Relaxed structures from a DFT study of these cases:
- bulk tetragonal (P4mm) KNbO3; stress-free
- bulk CsCl-type RuAl; stress-free
- a shorted capacitor of tetragonal (P4mm) KNbO3 (001) between Ru-ended RuAl(001) electrodes; 17 cation planes thick, ending in KO, CsCl-type RuAl strained to fit the film, abrupt single-domain model

They can include metastable forms, forms that only their symmetry keeps from distorting, and reference structures, such as a clean host or a free molecule. Many lattices were held, and may come from another functional. Learned potentials proposed many of the starting structures, and made any amorphous part.

A periodic stack of film and electrode (6 Al, 9 K, 8 Nb, 25 O and 8 Ru atoms), relaxed in r2SCAN+rVV10 with its third lattice vector free:
56
Lattice="3.9696 0 0 0 3.9696 0 0 0 46.3461" pbc="T T T"
K 0 0 0.136
O 1.985 0 1.864
O 0 1.985 1.864
Nb 1.985 1.985 1.971
O 1.985 1.985 3.848
K 0 0 3.96
O 1.985 0 5.882
O 0 1.985 5.882
Nb 1.985 1.985 6.02
O 1.985 1.985 7.894
K 0 0 7.985
O 1.985 0 9.926
O 0 1.985 9.926
Nb 1.985 1.985 10.066
O 1.985 1.985 11.94
K 0 0 12.029
O 1.985 0 13.973
O 0 1.985 13.973
Nb 1.985 1.985 14.113
O 1.985 1.985 15.987
K 0 0 16.074
O 1.985 0 18.019
O 0 1.985 18.019
Nb 1.985 1.985 18.159
O 1.985 1.985 20.033
K 0 0 20.118
O 1.985 0 22.065
O 0 1.985 22.065
Nb 1.985 1.985 22.204
O 1.985 1.985 24.079
K 0 0 24.16
O 1.985 0 26.112
O 0 1.985 26.112
Nb 1.985 1.985 26.248
O 1.985 1.985 28.127
K 0 0 28.187
O 1.985 0 30.157
O 0 1.985 30.157
Nb 1.985 1.985 30.291
K 0 0 31.988
O 1.985 1.985 32.193
Ru 1.985 1.985 34.312
Ru 0 0 34.652
Al 1.985 0 36.073
Al 0 1.985 36.073
Ru 0 0 37.627
Ru 1.985 1.985 37.659
Al 1.985 0 39.218
Al 0 1.985 39.218
Ru 0 0 40.806
Ru 1.985 1.985 40.778
Al 1.985 0 42.383
Al 0 1.985 42.383
Ru 0 0 43.787
Ru 1.985 1.985 44.228
O 1.985 1.985 46.134
